Relaxed structures: P63/mmc AuSn(0001) on C2/c YNbO4(010)

5 cells of AuSn(0001) on 3 of YNbO4(010), with [1-100] along [102]; the film is strained by +2.1% and −3.4% in the plane and +1.1% along its normal. The learned potential PET-MAD placed the film on the substrate, for up to three pairs of terminations. DFT then relaxed up to 6 Å on each side of the interface, with the rest of the substrate held and the rest of the film rigid, and the same atoms of each slab alone.

The interface (25 Au, 24 Nb, 96 O, 25 Sn and 24 Y atoms), relaxed in r2SCAN+rVV10:
194
Lattice="5.4743 5.2699 0 -9.7445 5.2699 0 0 0 50.4" pbc="T T F"
O -4.921 4.184 7.449
O 0.152 4.184 7.449
O -6.953 6.367 7.448
O -1.88 6.367 7.448
O 3.193 6.367 7.448
O -4.519 9.454 7.449
Y -3.603 2.636 8.439
Y 1.469 2.636 8.439
Y -3.202 7.906 8.439
Nb -5.94 5.272 8.504
Nb -0.867 5.273 8.504
Nb 4.206 5.273 8.504
O -0.041 1.264 9.331
O -7.162 4.005 9.325
O -2.088 4.005 9.325
O 2.984 4.005 9.325
O -4.713 6.534 9.331
O 0.36 6.534 9.331
O -4.572 3.956 10.137
O 0.501 3.956 10.137
O -7.303 6.584 10.137
O -2.23 6.584 10.137
O 2.843 6.584 10.137
O -4.171 9.226 10.137
Nb -8.476 5.271 10.912
Nb -3.404 5.271 10.912
Nb 1.669 5.271 10.912
Y -1.066 2.635 11.16
Y -5.737 7.906 11.16
Y -0.665 7.906 11.16
O 0.061 0.844 12.036
O -7.269 4.426 12.034
O -2.196 4.426 12.034
O 2.877 4.426 12.034
O -4.61 6.114 12.036
O 0.463 6.114 12.036
O -2.41 1.791 12.92
O -4.798 3.478 12.92
O 0.274 3.479 12.92
O -7.081 7.061 12.92
O -2.008 7.061 12.92
O -4.397 8.749 12.92
Y -5.94 5.27 13.818
Y -0.867 5.27 13.818
Y 4.206 5.27 13.818
Nb -3.604 2.635 14.059
Nb 1.469 2.635 14.059
Nb -3.203 7.905 14.059
O 0.308 1.34 14.879
O -2.443 3.93 14.879
O 2.63 3.93 14.879
O -4.363 6.609 14.879
O 0.71 6.609 14.879
O -2.042 9.2 14.879
O -2.228 1.339 15.574
O -4.98 3.93 15.574
O 0.093 3.93 15.574
O -6.9 6.609 15.574
O -1.827 6.609 15.574
O -4.578 9.2 15.574
Nb -1.068 2.635 16.394
Nb -5.739 7.905 16.394
Nb -0.666 7.905 16.394
Y -8.476 5.27 16.635
Y -3.403 5.27 16.635
Y 1.67 5.27 16.635
O 0.127 1.791 17.534
O -2.262 3.478 17.534
O 2.811 3.479 17.534
O -4.545 7.061 17.534
O 0.528 7.061 17.534
O -1.861 8.749 17.534
O -4.745 4.426 18.383
O 0.327 4.426 18.383
O -7.134 6.114 18.383
O -2.061 6.114 18.383
O 3.012 6.114 18.383
O -4.344 9.696 18.383
Y -3.604 2.635 19.282
Y 1.469 2.635 19.282
Y -3.203 7.905 19.282
Nb -5.94 5.27 19.523
Nb -0.867 5.27 19.523
Nb 4.206 5.27 19.523
O -0.108 1.296 20.343
O -7.101 3.974 20.343
O -2.028 3.975 20.343
O 3.045 3.975 20.343
O -4.779 6.565 20.343
O 0.294 6.565 20.343
O -4.564 3.974 21.038
O 0.509 3.975 21.038
O -7.316 6.565 21.038
O -2.243 6.565 21.038
O 2.83 6.565 21.038
O -4.163 9.244 21.038
Nb -8.476 5.27 21.857
Nb -3.403 5.27 21.857
Nb 1.67 5.27 21.857
Y -1.068 2.635 22.099
Y -5.739 7.905 22.099
Y -0.666 7.905 22.099
O 0.074 0.844 22.997
O -7.282 4.426 22.997
O -2.209 4.426 22.997
O 2.864 4.426 22.997
O -4.598 6.114 22.997
O 0.475 6.114 22.997
O -2.404 1.777 23.855
O -4.803 3.485 23.867
O 0.281 3.484 23.868
O -7.069 7.056 23.884
O -2.008 7.054 23.859
O -4.396 8.757 23.867
Y -0.867 5.27 24.748
Y -5.93 5.272 24.758
Y 4.214 5.269 24.762
Nb -3.597 2.629 24.987
Nb 1.478 2.647 25.01
Nb -3.189 7.919 24.997
O 0.293 1.345 25.799
O -2.418 3.931 25.754
O 2.677 3.925 25.803
O -4.408 6.643 25.801
O 0.673 6.615 25.776
O -1.999 9.206 25.769
O -2.323 1.342 26.537
O -1.898 6.595 26.539
O -4.904 3.947 26.573
O 0.193 3.903 26.554
O -6.951 6.626 26.608
O -4.467 9.201 26.561
Nb -1.053 2.597 27.311
Nb -5.663 7.889 27.336
Nb -0.65 7.886 27.317
Y -3.387 5.265 27.53
Y 1.644 5.261 27.545
Y -8.437 5.281 27.581
O -0.143 1.499 28.448
O -2.072 3.68 28.366
O 0.389 6.886 28.419
O -1.743 8.85 28.414
O 3.104 3.762 28.469
O -4.635 6.914 28.457
Sn 2.623 3.341 30.659
Au 0.211 4.423 30.677
Au -7.496 5.982 30.704
Au -2.846 3.747 30.786
Sn -2.644 8.658 31.034
Sn -0.809 1.869 31.264
Sn -4.954 5.268 31.405
Sn 1.046 6.944 31.417
Au -1.769 6.234 31.547
Au -5.008 9.741 31.856
Au -6.016 3.28 33.074
Au 2.365 5.23 33.145
Au -4.292 7.297 33.113
Au 1.031 1.066 33.198
Au -1.409 4.011 33.181
Sn 0.038 6.001 34.537
Sn -6.874 8.025 34.501
Sn -1.327 1.687 34.632
Sn -4.069 4.853 34.566
Sn -2.792 9.135 34.634
Au -1.73 4.183 35.982
Au 2.408 5.237 35.982
Au -8.672 6.291 35.982
Au -4.533 7.345 35.982
Au -0.395 8.399 35.982
Sn -3.499 2.421 37.393
Sn 0.64 3.475 37.393
Sn -6.302 5.583 37.393
Sn -2.163 6.637 37.393
Sn -4.966 9.799 37.393
Au -1.738 4.183 38.808
Au 2.401 5.237 38.808
Au -8.679 6.291 38.808
Au -4.541 7.345 38.808
Au -0.402 8.399 38.808
Sn -1.298 1.728 40.248
Sn 2.841 2.782 40.248
Sn -4.101 4.89 40.248
Sn 0.038 5.944 40.248
Sn -2.765 9.106 40.248
Au -1.708 4.182 41.706
Au 2.431 5.236 41.706
Au -8.65 6.29 41.706
Au -4.511 7.344 41.706
Au -0.372 8.398 41.706
Sn -3.47 2.418 42.939
Sn 0.668 3.472 42.939
Sn -6.273 5.58 42.939
Sn -2.135 6.634 42.939
Sn -4.938 9.796 42.939

The strained slab of P63/mmc AuSn(0001) alone (25 Au and 25 Sn atoms), relaxed in r2SCAN+rVV10:
50
Lattice="5.4743 5.2699 0 -9.7445 5.2699 0 0 0 25.6" pbc="T T F"
Sn -1.017 1.624 6.637
Sn -2.657 9.157 6.847
Sn -3.853 4.793 6.993
Sn -6.822 7.881 7.005
Sn 0.18 5.922 7.078
Au 4.68 4.506 7.83
Au -3.309 2.31 7.86
Au 0.53 3.383 7.949
Au -2.24 6.742 7.942
Au -6.261 5.447 7.997
Au -1.788 4.237 9.185
Au 2.358 5.141 9.176
Au -8.715 6.177 9.168
Au -4.614 7.378 9.192
Au -0.243 8.269 9.172
Sn -1.326 1.693 10.577
Sn 2.795 2.736 10.63
Sn -4.132 4.875 10.63
Sn 0.04 5.884 10.648
Sn -2.745 9.047 10.613
Au -1.722 4.151 12.024
Au 2.417 5.205 12.024
Au -8.663 6.259 12.024
Au -4.525 7.313 12.024
Au -0.386 8.367 12.024
Sn -3.491 2.389 13.435
Sn 0.648 3.443 13.435
Sn -6.293 5.551 13.435
Sn -2.155 6.605 13.435
Sn -4.958 9.767 13.435
Au -1.729 4.152 14.85
Au 2.409 5.206 14.85
Au -8.671 6.26 14.85
Au -4.532 7.313 14.85
Au -0.394 8.367 14.85
Sn -1.29 1.697 16.29
Sn 2.849 2.751 16.29
Sn -4.092 4.859 16.29
Sn 0.046 5.913 16.29
Sn -2.757 9.075 16.29
Au -1.699 4.151 17.749
Au 2.439 5.205 17.749
Au -8.641 6.259 17.749
Au -4.502 7.313 17.749
Au -0.364 8.367 17.749
Sn -3.462 2.386 18.981
Sn 0.677 3.44 18.981
Sn -6.265 5.548 18.981
Sn -2.126 6.602 18.981
Sn -4.929 9.764 18.981

The interface (25 Au, 24 Nb, 96 O, 25 Sn and 24 Y atoms), relaxed in r2SCAN+rVV10:
194
Lattice="5.4743 5.2699 0 -9.7445 5.2699 0 0 0 50.4" pbc="T T F"
O -4.921 4.184 7.279
O 0.152 4.184 7.279
O -6.953 6.367 7.277
O -1.88 6.367 7.277
O 3.193 6.367 7.277
O -4.519 9.454 7.279
Y -3.603 2.636 8.268
Y 1.469 2.636 8.268
Nb -5.94 5.272 8.333
Nb -0.867 5.273 8.333
Nb 4.206 5.273 8.333
Y -3.202 7.906 8.268
O -0.041 1.264 9.16
O -7.162 4.005 9.154
O -2.088 4.005 9.154
O 2.984 4.005 9.154
O -4.713 6.534 9.16
O 0.36 6.534 9.16
O -4.572 3.956 9.966
O 0.501 3.956 9.966
O -7.303 6.584 9.966
O -2.23 6.584 9.966
O 2.843 6.584 9.966
O -4.171 9.226 9.966
Nb -8.476 5.271 10.741
Nb -3.404 5.271 10.741
Nb 1.669 5.271 10.741
Y -1.066 2.635 10.989
Y -5.737 7.906 10.989
Y -0.665 7.906 10.989
O 0.061 0.844 11.865
O -7.269 4.426 11.863
O -2.196 4.426 11.863
O 2.877 4.426 11.863
O -4.61 6.114 11.865
O 0.463 6.114 11.865
O -2.41 1.791 12.749
O -4.798 3.478 12.749
O 0.274 3.479 12.749
O -7.081 7.061 12.749
O -2.008 7.061 12.749
O -4.397 8.749 12.749
Y -5.94 5.27 13.647
Y -0.867 5.27 13.647
Y 4.206 5.27 13.647
Nb -3.604 2.635 13.889
Nb 1.469 2.635 13.889
Nb -3.203 7.905 13.889
O 0.308 1.34 14.709
O -2.443 3.93 14.709
O 2.63 3.93 14.709
O -4.363 6.609 14.709
O 0.71 6.609 14.709
O -2.042 9.2 14.709
O -2.228 1.339 15.403
O -4.98 3.93 15.403
O 0.093 3.93 15.403
O -6.9 6.609 15.403
O -1.827 6.609 15.403
O -4.578 9.2 15.403
Nb -1.068 2.635 16.223
Nb -5.739 7.905 16.223
Nb -0.666 7.905 16.223
Y -8.476 5.27 16.465
Y -3.403 5.27 16.465
Y 1.67 5.27 16.465
O 0.127 1.791 17.363
O -2.262 3.478 17.363
O 2.811 3.479 17.363
O -4.545 7.061 17.363
O 0.528 7.061 17.363
O -1.861 8.749 17.363
O -4.745 4.426 18.213
O 0.327 4.426 18.213
O -7.134 6.114 18.213
O -2.061 6.114 18.213
O 3.012 6.114 18.213
O -4.344 9.696 18.213
Y -3.604 2.635 19.111
Y 1.469 2.635 19.111
Y -3.203 7.905 19.111
Nb -5.94 5.27 19.352
Nb -0.867 5.27 19.352
Nb 4.206 5.27 19.352
O -0.108 1.296 20.172
O -7.101 3.974 20.172
O -2.028 3.975 20.172
O 3.045 3.975 20.172
O -4.779 6.565 20.172
O 0.294 6.565 20.172
O -4.564 3.974 20.867
O 0.509 3.975 20.867
O -7.316 6.565 20.867
O -2.243 6.565 20.867
O 2.83 6.565 20.867
O -4.163 9.244 20.867
Nb -8.476 5.27 21.687
Nb -3.403 5.27 21.687
Nb 1.67 5.27 21.687
Y -1.068 2.635 21.928
Y -5.739 7.905 21.928
Y -0.666 7.905 21.928
O 0.074 0.844 22.826
O -7.282 4.426 22.826
O -2.209 4.426 22.826
O 2.864 4.426 22.826
O -4.598 6.114 22.826
O 0.475 6.114 22.826
O -2.392 1.786 23.698
O -4.789 3.494 23.672
O 0.285 3.494 23.688
O -7.075 7.058 23.693
O -1.998 7.058 23.683
O -4.393 8.765 23.687
Y -5.93 5.284 24.573
Y -0.841 5.285 24.574
Y 4.222 5.282 24.591
Nb -3.593 2.657 24.812
Nb 1.484 2.654 24.827
Nb -3.181 7.931 24.814
O 0.286 1.374 25.609
O -2.38 3.941 25.608
O 2.693 3.929 25.616
O -4.376 6.632 25.605
O 0.707 6.635 25.593
O -1.983 9.211 25.592
O -4.86 3.952 26.334
O -2.278 1.371 26.422
O 0.188 3.979 26.372
O -6.958 6.63 26.401
O -1.882 6.639 26.373
O -4.444 9.194 26.376
Nb -5.685 7.901 27.147
Nb -0.626 7.939 27.124
Nb -1.054 2.696 27.154
Y -3.374 5.294 27.294
Y -8.466 5.301 27.386
Y 1.703 5.28 27.387
O 0.022 1.743 28.233
O 3.132 3.719 28.237
O 0.397 6.929 28.242
O -1.587 9.012 28.24
O -2.08 3.751 28.306
O -4.696 6.814 28.3
Sn -9.193 5.468 30.644
Sn 1.741 4.585 30.663
Sn -1.046 7.65 30.723
Sn -2.3 3.463 30.813
Sn -5.182 6.671 30.793
Au 2.13 2.146 31.849
Au -4.738 4.17 31.837
Au 3.663 6.23 31.829
Au -0.58 5.24 31.975
Au -3.383 8.354 31.983
Sn -0.129 2.772 33.436
Sn 3.97 3.862 33.372
Sn -7.109 4.918 33.354
Sn 1.223 6.981 33.358
Sn -2.952 5.932 33.461
Au -4.7 4.173 34.751
Au -0.526 5.262 34.814
Au 3.578 6.292 34.767
Au -7.474 7.345 34.772
Au -3.334 8.424 34.81
Sn -2.281 3.462 36.193
Sn 1.857 4.516 36.193
Sn -9.223 5.57 36.193
Sn -5.084 6.624 36.193
Sn -0.946 7.678 36.193
Au -1.85 1.008 37.605
Au -4.653 4.17 37.605
Au -0.514 5.224 37.605
Au -7.455 7.332 37.605
Au -3.317 8.386 37.605
Sn -0.08 2.771 39.049
Sn -7.022 4.879 39.049
Sn -2.883 5.933 39.049
Sn 1.256 6.987 39.049
Sn -5.686 9.095 39.049
Au -1.833 1.009 40.421
Au -4.636 4.171 40.421
Au -0.497 5.225 40.421
Au -7.439 7.333 40.421
Au -3.3 8.387 40.421
Sn -2.294 3.468 42.065
Sn 1.845 4.522 42.065
Sn -9.236 5.576 42.065
Sn -5.097 6.63 42.065
Sn -0.958 7.684 42.065
Au -4.682 4.178 43.254
Au -0.544 5.232 43.254
Au 3.595 6.286 43.254
Au -7.485 7.34 43.254
Au -3.347 8.393 43.254

The strained slab of P63/mmc AuSn(0001) alone (25 Au and 25 Sn atoms), relaxed in r2SCAN+rVV10:
50
Lattice="5.4743 5.2699 0 -9.7445 5.2699 0 0 0 25.92" pbc="T T F"
Sn -2.25 3.585 6.646
Sn 1.889 4.639 6.646
Sn -9.191 5.693 6.646
Sn -5.053 6.746 6.646
Sn -0.914 7.8 6.646
Au -1.815 1.146 7.933
Au -4.619 4.307 7.932
Au -0.48 5.362 7.933
Au -7.422 7.47 7.933
Au -3.283 8.523 7.932
Sn -0.06 2.906 9.36
Sn 4.079 3.959 9.36
Sn -7.002 5.013 9.36
Sn -2.863 6.067 9.36
Sn 1.276 7.121 9.36
Au -1.806 1.133 10.808
Au -4.609 4.295 10.808
Au -0.471 5.349 10.808
Au -7.412 7.457 10.808
Au -3.273 8.511 10.807
Sn -2.214 3.557 12.203
Sn 1.925 4.611 12.203
Sn -9.155 5.665 12.203
Sn -5.017 6.719 12.203
Sn -0.878 7.773 12.203
Au -1.782 1.103 13.615
Au -4.585 4.265 13.615
Au -0.447 5.319 13.615
Au -7.388 7.427 13.615
Au -3.25 8.481 13.615
Sn -0.013 2.867 15.059
Sn -6.954 4.974 15.059
Sn -2.816 6.029 15.059
Sn 1.323 7.083 15.059
Sn -5.619 9.191 15.059
Au -1.766 1.104 16.431
Au -4.568 4.266 16.431
Au -0.43 5.32 16.431
Au -7.371 7.428 16.431
Au -3.233 8.482 16.431
Sn -2.227 3.563 18.075
Sn 1.912 4.617 18.075
Sn -9.168 5.671 18.075
Sn -5.03 6.725 18.075
Sn -0.891 7.779 18.075
Au -1.812 1.111 19.264
Au -4.615 4.273 19.264
Au -0.476 5.327 19.264
Au -7.418 7.435 19.264
Au -3.279 8.489 19.264
